Relaxed structures from a DFT study of a free-standing (0001) film of 6 cation layers cut from wurtzite (P63mc) GaN; 2×2 cell, with 3 × (F⁻ added on the positive face and H⁺ added on the negative face) per 35 Å² cell

They can include metastable forms, forms that only their symmetry keeps from distorting, and reference structures, such as a clean host or a free molecule. Many lattices were held, and may come from another functional. Learned potentials proposed many of the starting structures, and made any amorphous part.

A film (3 F, 24 Ga, 3 H and 24 N atoms), relaxed in r2SCAN+rVV10:
54
Lattice="6.3693 0 0 3.1847 5.516 0 0 0 29.9" pbc="T T F"
H 3.183 1.861 6.986
H 4.761 4.593 6.986
H 7.976 4.593 6.986
N 6.368 1.843 7.946
N 3.183 1.841 8.006
N 4.778 4.603 8.006
N 7.958 4.603 8.006
Ga 1.525 0.962 8.59
Ga 4.842 0.962 8.59
Ga 6.369 3.606 8.59
Ga 3.184 3.682 8.634
N 1.598 0.919 10.548
N 4.769 0.92 10.548
N 6.369 3.69 10.548
N 3.184 3.682 10.553
Ga 3.183 1.833 11.206
Ga 6.369 1.843 11.184
Ga 4.785 4.605 11.206
Ga 7.953 4.607 11.206
N 3.182 1.845 13.149
N 6.369 1.844 13.136
N 4.777 4.599 13.149
N 7.963 4.603 13.15
Ga 1.587 0.924 13.792
Ga 4.779 0.929 13.792
Ga 3.184 3.682 13.799
Ga 6.372 3.678 13.792
N 1.584 0.92 15.736
N 4.777 0.935 15.736
N 3.185 3.684 15.746
N 6.378 3.679 15.737
Ga 3.174 1.838 16.381
Ga 6.37 1.844 16.399
Ga 4.789 4.597 16.381
Ga 7.961 4.616 16.381
N 3.149 1.833 18.323
N 4.807 4.58 18.323
N 7.969 4.641 18.323
N 6.37 1.845 18.354
Ga 3.185 3.685 18.909
Ga 1.571 0.887 19.002
Ga 4.753 0.965 19.001
Ga 6.416 3.685 19.001
N 3.187 3.688 20.825
N 1.541 0.811 20.961
N 4.7 1.033 20.959
N 6.501 3.699 20.96
Ga 3.042 1.91 21.517
Ga 4.8 4.452 21.515
Ga 8.088 4.701 21.516
Ga 6.368 1.847 21.729
F 6.021 0.01 22.913
F 1.782 2.472 22.914
F 4.948 3.072 22.912
